Relaxed surfaces of GaLi7Zn4N6 (C222)

Miller indices refer to the conventional cell with roughly a = 14.5 Å, b = 4.8 Å, c = 4.8 Å. A slab's termination, or an adsorbate's site, needn't be the most stable one. Unless it was free, the lattice is the bulk crystal's, which may come from another functional.

A (311) slab (4 Ga, 28 Li, 24 N and 16 Zn atoms), relaxed in r2SCAN with the first 36 atoms held:
72
Lattice="6.8548 0 0 -1.7151 8.8721 0 0 0 23.9047" pbc="T T F"
Li 5.142 4.803 9.823
Li 3.428 7.797 9.849
Li 0.002 1.921 9.877
Li 3.429 1.921 9.877
Li 1.715 4.916 9.904
Li 0.001 7.911 9.93
N 1.715 2.929 10.487
N 5.144 2.829 10.628
N -0.01 5.867 10.566
N 3.44 5.854 10.584
N 1.801 8.841 10.593
N 5.056 8.842 10.591
Li 1.716 0.928 11.273
Ga 5.143 0.928 11.273
Zn 0.002 3.864 11.259
Zn 3.429 3.891 11.277
Zn 5.142 6.837 11.269
Zn 1.715 6.863 11.288
Li 1.716 2.817 12.617
Li 0.002 5.811 12.643
Li 5.143 2.93 12.697
Li 3.429 5.924 12.723
Li 1.715 8.807 12.67
Li 5.142 8.807 12.67
N 5.143 0.943 13.281
N 1.717 0.843 13.422
N 0.013 3.868 13.377
N 3.419 3.881 13.359
N 1.629 6.856 13.385
N 5.229 6.855 13.386
Zn 0.003 1.905 14.071
Zn 3.43 1.878 14.052
Zn 1.716 4.85 14.062
Zn 5.143 4.877 14.081
Ga 0.002 7.814 14.067
Li 3.429 7.814 14.067
Li 1.715 0.898 6.929
Li 5.138 6.865 6.938
Li 5.147 1.085 7.036
Li 3.594 3.831 6.99
Li -0.151 3.856 7.005
Li 1.712 6.843 6.968
N 0.081 1.947 7.808
N 3.352 1.949 7.809
N 1.712 4.821 7.828
N 5.143 4.91 7.775
N 0.009 7.838 7.817
N 3.419 7.848 7.773
Ga 1.716 2.902 8.398
Zn 3.451 5.846 8.371
Zn -0.027 5.873 8.41
Zn 1.721 8.843 8.398
Zn 5.138 8.837 8.403
Li 5.146 2.893 8.513
Li 5.142 0.854 15.378
Li 3.431 3.897 15.414
Li 1.718 0.934 15.488
Li 1.721 6.742 15.495
Li 5.141 6.762 15.51
Li 0.005 4.037 15.557
N -0.003 7.851 16.121
N 3.44 1.86 16.24
N 5.062 4.848 16.233
N 1.802 4.851 16.241
N 0 1.901 16.267
N 3.434 7.731 16.346
Zn 5.127 2.877 16.73
Zn 1.729 8.752 16.734
Zn 5.129 8.778 16.746
Zn 1.742 2.905 16.756
Ga 3.436 5.764 17.02
Li 0.001 5.911 17.006

A (111) slab (4 Ga, 28 Li, 24 N and 16 Zn atoms), relaxed in r2SCAN with the first 27 atoms held:
72
Lattice="6.8548 0 0 1.7132 7.431 0 0 0 26.8654" pbc="T T F"
Zn 3.429 3.103 10.94
Zn 6.857 3.135 10.948
Li 3.429 5.455 11.498
Li 6.857 5.455 11.498
N 1.715 6.619 11.685
N 5.144 6.579 11.853
Zn 5.143 0.344 12.048
Zn 1.716 0.376 12.055
Li 5.143 2.669 12.599
Li 1.716 2.804 12.631
N 3.516 3.916 12.895
N 6.771 3.916 12.893
Li 1.716 5.06 13.165
Ga 5.143 5.06 13.165
Li 3.43 0.02 13.732
Li 1.716 7.315 13.7
N 1.705 1.149 13.988
N 5.155 1.144 14.01
Zn 3.43 2.344 14.283
Zn 6.858 2.312 14.275
Li 3.43 4.665 14.833
Li 6.858 4.665 14.833
N 5.143 5.828 15.02
N 1.717 5.788 15.188
Zn 3.43 6.985 15.383
Zn 6.858 7.017 15.39
Li 1.717 1.878 15.934
Li 3.406 1.287 6.87
Li 6.86 1.27 6.927
N 1.703 2.594 7.383
N 5.148 2.691 7.42
Zn 3.399 3.5 7.689
Zn 6.881 3.524 7.677
Li 3.617 6.218 8.076
Li 6.709 6.277 8.086
N 1.708 7.351 8.51
N 5.15 7.418 8.466
Zn 1.744 1.064 8.712
Zn 5.096 1.152 8.735
Li 1.71 3.433 9.316
Li 5.145 3.669 9.295
N 3.343 4.685 9.524
N 6.943 4.689 9.531
Ga 1.717 5.841 9.74
Li 5.152 5.895 9.831
Li 3.426 0.698 10.378
Li 6.853 0.804 10.383
N 5.138 1.947 10.726
N 1.719 1.952 10.758
Li 5.144 2.005 16.009
N 3.346 3.126 16.259
N 6.946 3.123 16.266
Ga 1.718 4.256 16.439
Li 5.149 4.27 16.466
Li 5.135 6.618 16.988
Li 1.723 6.694 17.035
N 5.131 0.341 17.426
N 1.727 0.346 17.451
Zn 3.42 1.514 17.751
Zn 6.866 1.524 17.754
Li 3.332 3.834 18.14
Li 6.978 3.813 18.152
N 1.72 5.075 18.328
Zn 6.855 6.086 18.526
N 5.14 5.088 18.613
Zn 3.43 6.126 18.574
N 3.506 2.465 19.573
N 6.78 2.454 19.577
Ga 5.145 3.421 19.626
Li 5.13 1.106 19.661
Li 1.721 1.484 19.722
Li 1.733 3.723 19.869

A (001) slab (3 Ga, 21 Li, 18 N and 12 Zn atoms), relaxed in r2SCAN with the first 24 atoms held:
54
Lattice="4.8464 0 0 -2.4232 7.2307 0 0 0 28.6032" pbc="T T F"
Li 0 0 11.878
Li 2.423 0 11.878
Li 2.423 2.318 11.878
Zn 0 2.417 11.878
Zn 2.423 4.813 11.878
Li 0 4.912 11.878
N -1.212 3.615 13.074
N 1.151 1.176 13.151
N 1.272 6.055 13.151
Ga 0 0 14.302
Li 2.423 0 14.302
Zn 2.423 2.385 14.302
Li 0 2.457 14.302
Zn 0 4.846 14.302
Li 2.423 4.773 14.302
N 3.695 1.176 15.452
N 1.212 3.615 15.529
N -1.272 6.055 15.452
Li 0 0 16.725
Li 2.423 0 16.725
Li 2.423 2.318 16.725
Zn 0 2.417 16.725
Zn 2.423 4.813 16.725
Li 0 4.912 16.725
Li 0.077 2.364 7.284
Li -0.017 7.211 7.347
Zn 2.472 4.857 7.489
N -1.177 3.608 8.184
N 1.192 1.137 8.328
N 1.279 6.067 8.303
Zn 2.473 2.339 9.257
Zn -0.01 4.837 9.34
Ga 0.046 0.018 9.372
Li 0.063 2.444 9.506
Li 2.442 0 9.619
Li 2.411 4.744 9.678
N 3.718 1.177 10.581
N -1.261 6.04 10.603
N 1.198 3.622 10.679
N 3.621 3.609 17.924
N 1.162 1.19 18
N 1.295 6.054 18.022
Li -0.012 2.487 18.925
Li 2.441 0 18.984
Li 2.486 4.788 19.097
Ga -2.378 7.212 19.231
Zn 2.414 2.394 19.263
Zn 0.05 4.891 19.345
N 3.703 1.164 20.3
N -1.231 6.094 20.275
N 1.247 3.623 20.419
Zn 0.05 2.374 21.115
Li 2.407 0.019 21.256
Li 2.502 4.865 21.319

A (310) slab (6 Ga, 42 Li, 36 N and 24 Zn atoms), relaxed in r2SCAN:
108
Lattice="9.6954 0 0 0 10.2533 0 0 0 24.4404" pbc="T T F"
Li 0.32 8.494 6.634
Li 0.011 1.828 6.743
Li 9.679 5.063 6.833
Li 2.522 8.534 7.069
N 1.287 10.219 7.078
N 1.324 3.403 7.176
N 1.231 6.806 7.18
Zn 2.264 1.641 7.306
Zn 2.274 5.13 7.304
Zn 9.502 10.213 8.331
Li 7.408 3.517 8.399
Li 7.212 0.034 8.559
N 8.457 1.713 8.64
Li 7.301 6.697 8.645
Ga 9.66 6.816 8.631
Zn 0.003 3.398 8.709
N 8.574 5.155 8.693
N 8.516 8.458 8.701
N 3.654 1.713 8.844
N 3.759 5.174 8.767
Li 2.292 6.993 8.826
Li 2.172 9.999 8.848
Li 2.346 3.39 8.934
N 3.666 8.474 8.887
Zn 4.674 3.404 9.03
Ga 4.633 6.846 9.032
Zn 4.573 10.232 9.009
Li 0.073 1.548 10.295
Zn 7.317 1.778 10.303
N 6.016 6.845 10.346
Li 0.053 8.637 10.342
Zn 7.305 8.561 10.33
Li 7.386 4.973 10.37
Li 0.095 5.097 10.388
N 6.081 10.245 10.395
Li 2.473 5.14 10.546
N 1.178 6.844 10.452
Zn 2.467 1.634 10.617
Li 4.946 1.639 10.627
N 1.208 3.347 10.573
N 5.996 3.374 10.572
Li 5.021 5.103 10.614
Zn 2.402 8.494 10.746
Li 4.921 8.58 10.676
N 1.327 10.214 10.66
Li 7.234 6.714 11.979
Zn 9.636 6.798 12.031
Li 7.227 0.114 12.104
N 8.557 1.73 12.135
Ga 0.003 3.355 12.111
N 8.493 8.528 12.099
Zn 9.651 10.237 12.127
Li 7.274 3.342 12.188
N 8.583 5.015 12.156
N 3.736 1.747 12.285
Li 2.426 3.42 12.253
Ga 4.851 3.407 12.33
N 3.709 5.032 12.305
Li 2.379 6.648 12.336
Zn 4.804 6.778 12.314
N 3.645 8.487 12.342
Zn 4.789 10.217 12.41
Li 2.387 0.048 12.461
Zn 7.25 8.521 13.694
Li 0.173 1.659 13.826
Li 0.099 5.123 13.813
Zn 7.315 5.128 13.823
N 6.175 6.802 13.78
Li 0.074 8.435 13.765
Li 7.321 1.623 13.894
N 1.148 3.388 13.869
N 6.056 3.415 13.867
N 1.233 6.77 14.046
N 6.026 10.172 13.988
Li 4.942 1.665 14.053
Li 2.539 1.789 14.071
Zn 2.47 4.984 14.137
Li 4.921 5.214 14.146
Li 4.901 8.379 14.098
Zn 2.457 8.455 14.11
N 1.169 10.171 14.095
Zn 9.522 3.358 15.41
Zn 9.421 6.783 15.432
Ga 9.481 10.17 15.408
Li 7.193 3.372 15.506
N 8.501 5.049 15.597
Li 7.019 7.016 15.592
N 8.514 8.541 15.553
Li 7.14 10.022 15.614
N 3.726 1.607 15.748
N 8.607 1.589 15.674
Zn 4.851 3.364 15.732
N 3.668 8.558 15.74
Li 2.453 0.065 15.796
N 3.609 5.049 15.801
Ga 4.812 10.2 15.809
Li 2.365 6.728 15.881
Li 2.56 3.245 16.042
Zn 4.655 6.802 16.11
Zn 7.122 1.632 17.136
Zn 7.112 5.122 17.135
N 6.171 3.359 17.265
N 6.079 10.21 17.26
N 6.135 6.796 17.363
Li 7.369 8.482 17.372
Li 4.831 1.699 17.608
Li 4.858 4.934 17.698
Li 5.168 8.521 17.807
